Relaxed structures: Y5Ir2Sb

The amount of La in Y5Ir2Sb was varied, by putting it in place of one Y atom (3-fold site) in cells of 32 and 16 atoms. In each cell the atoms and the lattice relaxed.

Y5Ir2Sb (I4/mcm), relaxed in PBEsol:
{"group": "I4/mcm", "cell": {"a": 7.679, "c": 13.28}, "sites": [["Ir", "8h", 0.1381, 0.3619, 0], ["Sb", "4a", 0, 0, 0.25], ["Y", "4c", 0, 0, 0], ["Y", "16l", 0.1585, 0.3415, 0.3647]]}

Y5Ir2Sb (I4/mcm), relaxed in HSE06:
{"group": "I4/mcm", "cell": {"a": 7.736, "c": 13.541}, "sites": [["Ir", "8h", 0.1392, 0.3608, 0], ["Sb", "4a", 0, 0, 0.25], ["Y", "4c", 0, 0, 0], ["Y", "16l", 0.1576, 0.3424, 0.3658]]}

Y5Ir2Sb (I4/mcm), relaxed in HSE12s:
{"group": "I4/mcm", "cell": {"a": 7.733, "c": 13.567}, "sites": [["Ir", "8h", 0.1389, 0.3611, 0], ["Sb", "4a", 0, 0, 0.25], ["Y", "4c", 0, 0, 0], ["Y", "16l", 0.1579, 0.3421, 0.366]]}

La substituting for Y (3-fold site) in Y5Ir2Sb (I4/mcm), 5% La, relaxed in r2SCAN:
32
Lattice="-3.9125 3.9042 6.7254 3.9042 -3.9125 6.7254 7.7754 7.7754 -0.0096" pbc="T T T"
Y 7.768 7.773 -0.006
Y 2.672 1.197 1.796
Y 5.121 6.551 1.802
Sb 3.94 3.851 3.362
Sb 7.785 7.757 3.358
Y 2.672 -1.236 4.922
Y 5.127 1.218 4.906
Y 1.215 2.642 4.926
Y 6.553 5.094 4.928
Y 2.674 6.582 4.908
Y 5.106 9.014 4.908
Ir 4.974 -1.13 6.715
Ir 2.778 1.066 6.715
Ir -1.101 2.807 6.718
Ir 6.71 2.801 6.727
Y 3.853 3.916 6.699
Ir 1.081 4.99 6.691
Ir 8.869 4.961 6.736
Ir 4.967 6.697 6.709
Y 0.007 7.761 6.699
Y 7.769 7.764 6.719
Ir 2.789 8.875 6.709
Y 2.641 -1.267 8.542
Y 1.193 2.668 8.521
Y 6.547 5.117 8.527
Y 2.657 6.565 8.518
Y 5.099 9.007 8.521
La 5.13 1.222 8.561
Sb 3.846 3.935 10.088
Sb 7.753 7.781 10.083
Y 2.638 1.211 11.652
Y 5.09 6.549 11.654

La substituting for Y (3-fold site) in Y5Ir2Sb (I4/mcm), 5% La, relaxed in PBEsol:
32
Lattice="-3.8652 3.8594 6.6413 3.8594 -3.8652 6.6413 7.682 7.682 -0.0067" pbc="T T T"
Y 2.633 1.192 1.785
Y 5.066 6.465 1.796
Sb 3.893 3.803 3.324
Sb 7.693 7.665 3.316
Y 2.634 -1.229 4.849
Y 5.075 1.212 4.84
Y 2.631 6.493 4.828
Y 5.053 8.915 4.834
Y 1.211 2.605 4.851
Y 6.469 5.04 4.854
Ir 4.906 -1.1 6.636
Ir 2.762 1.044 6.636
Ir -1.075 2.787 6.631
Y 11.534 3.814 6.636
Y 3.813 3.866 6.622
Ir 1.058 4.921 6.607
Ir 4.897 6.628 6.624
Y 0.004 7.675 6.622
Y 7.676 7.672 6.636
Ir 2.765 8.759 6.624
Ir 6.64 2.778 6.651
Ir 8.752 4.89 6.654
Y 2.604 -1.259 8.448
Y 1.189 2.63 8.426
Y 6.462 5.063 8.437
Y 2.618 6.48 8.421
Y 5.047 8.909 8.426
La 5.074 1.212 8.476
Sb 3.801 3.89 9.965
Sb 7.662 7.69 9.958
Y 2.602 1.209 11.492
Y 5.037 6.466 11.496

La substituting for Y (3-fold site) in Y5Ir2Sb (I4/mcm), 5% La, relaxed in HSE06:
32
Lattice="-3.9018 3.8908 6.751 3.8908 -3.9018 6.751 7.7576 7.7576 -0.0129" pbc="T T T"
Y 2.663 1.194 1.8
Y 5.108 6.533 1.802
Sb 3.93 3.84 3.373
Sb 7.769 7.735 3.367
Y 2.666 -1.23 4.943
Y 5.114 1.218 4.932
Y 1.211 2.633 4.945
Y 6.536 5.082 4.946
Y 2.671 6.568 4.926
Y 5.095 8.992 4.924
Ir 4.953 -1.122 6.741
Ir 2.774 1.057 6.741
Ir -1.095 2.801 6.741
Y 3.837 3.909 6.721
Y 11.641 3.855 6.741
Ir 1.075 4.972 6.714
Ir 4.95 6.683 6.731
Y 0.013 7.733 6.721
Y 7.752 7.745 6.741
Ir 2.787 8.846 6.731
Ir 6.701 2.805 6.75
Ir 8.844 4.948 6.76
Y 2.649 6.545 8.548
Y 5.086 8.982 8.546
Y 2.631 -1.265 8.574
La 5.114 1.218 8.6
Y 1.188 2.658 8.551
Y 6.528 5.103 8.553
Sb 3.834 3.925 10.124
Sb 7.73 7.763 10.118
Y 2.627 1.205 11.696
Y 5.077 6.53 11.698

La substituting for Y (3-fold site) in Y5Ir2Sb (I4/mcm), 5% La, relaxed in HSE12s:
32
Lattice="-3.8979 3.8894 6.7707 3.8894 -3.8979 6.7707 7.7525 7.7525 -0.0099" pbc="T T T"
Y 2.659 1.196 1.8
Y 5.109 6.527 1.806
Sb 3.932 3.833 3.387
Sb 7.764 7.73 3.379
Y 2.67 6.564 4.949
Y 5.097 8.991 4.945
Y 2.66 -1.233 4.962
Y 5.111 1.218 4.957
Y 1.215 2.629 4.962
Y 6.531 5.082 4.968
Y 3.837 3.906 6.744
Ir 1.073 4.966 6.731
Y 0.012 7.731 6.744
Ir 4.948 -1.12 6.761
Ir 2.774 1.054 6.761
Ir -1.089 2.804 6.758
Ir 6.7 2.806 6.774
Y 11.636 3.855 6.762
Ir 8.836 4.943 6.783
Ir 4.946 6.682 6.752
Y 7.748 7.742 6.762
Ir 2.788 8.84 6.752
Y 2.63 -1.264 8.593
La 5.118 1.225 8.634
Y 1.192 2.655 8.571
Y 6.523 5.105 8.577
Y 2.645 6.539 8.568
Y 5.087 8.98 8.567
Sb 7.725 7.76 10.149
Sb 3.829 3.927 10.158
Y 2.625 1.211 11.733
Y 5.078 6.526 11.738

La substituting for Y (3-fold site) in Y5Ir2Sb (I4/mcm), 10% La, relaxed in r2SCAN:
16
Lattice="-7.8152 0.052 0.016 0.052 -7.8152 0.016 -3.8954 -3.8954 6.7616" pbc="T T T"
Ir -4.984 -1.051 0.013
Y -5.091 -6.567 1.827
Y -1.223 -5.157 1.829
Y -2.685 -1.21 1.811
La -6.558 -2.625 1.865
Sb -7.796 -7.729 3.414
Sb -3.848 -3.914 3.398
Y -9.004 -10.459 5.005
Y -5.065 -8.999 4.959
Y -10.439 -6.505 4.957
Y -6.577 -5.122 4.989
Y -3.879 -11.68 6.76
Ir -6.649 -10.583 6.767
Ir -10.598 -8.864 6.769
Y -7.747 -7.813 6.76
Ir -4.983 -6.716 6.753

La substituting for Y (3-fold site) in Y5Ir2Sb (I4/mcm), 10% La, relaxed in PBEsol:
16
Lattice="-7.7197 0.0533 0.0112 0.0533 -7.7197 0.0112 -3.8429 -3.8429 6.6694" pbc="T T T"
Ir -4.913 -1.026 0.013
Y -5.034 -6.475 1.808
Y -1.214 -5.1 1.811
Y -2.642 -1.201 1.797
La -6.473 -2.586 1.854
Sb -3.798 -3.864 3.349
Sb -7.697 -7.631 3.36
Y -8.893 -10.315 4.912
Y -5.008 -8.895 4.866
Y -10.3 -6.413 4.874
Y -6.482 -5.06 4.901
Y -3.82 -11.538 6.666
Ir -6.574 -10.46 6.666
Ir -10.474 -8.735 6.671
Y -7.651 -7.706 6.666
Ir -4.902 -6.641 6.659

La substituting for Y (3-fold site) in Y5Ir2Sb (I4/mcm), 10% La, relaxed in HSE06:
16
Lattice="-7.7814 0.0621 0.023 0.0621 -7.7814 0.023 -3.8794 -3.8794 6.8159" pbc="T T T"
Y -5.063 -6.536 1.844
Y -2.676 -1.203 1.821
Y -1.22 -5.142 1.854
La -6.531 -2.61 1.894
Sb -3.83 -3.896 3.428
Sb -7.756 -7.69 3.451
Y -5.033 -8.954 4.997
Y -10.384 -6.463 5.015
Y -6.545 -5.096 5.038
Y -8.956 -10.405 5.061
Y -3.858 -11.624 6.818
Ir -6.608 -10.53 6.824
Ir -10.557 -8.811 6.835
Y -7.703 -7.779 6.818
Ir -4.952 -6.697 6.812
Ir -8.835 -4.913 6.832

La substituting for Y (3-fold site) in Y5Ir2Sb (I4/mcm), 10% La, relaxed in HSE12s:
16
Lattice="-7.7777 0.0589 0.0188 0.0589 -7.7777 0.0188 -3.8755 -3.8755 6.8307" pbc="T T T"
Y -5.066 -6.53 1.837
Y -1.222 -5.14 1.845
Y -2.67 -1.206 1.818
La -6.521 -2.602 1.9
Sb -3.825 -3.9 3.434
Sb -7.759 -7.684 3.453
Y -5.034 -8.952 5.012
Y -10.378 -6.46 5.028
Y -6.539 -5.097 5.047
Y -8.956 -10.398 5.066
Y -3.855 -11.619 6.828
Ir -6.611 -10.529 6.832
Ir -10.554 -8.809 6.842
Y -7.701 -7.773 6.828
Ir -4.949 -6.694 6.823
Ir -8.825 -4.907 6.844
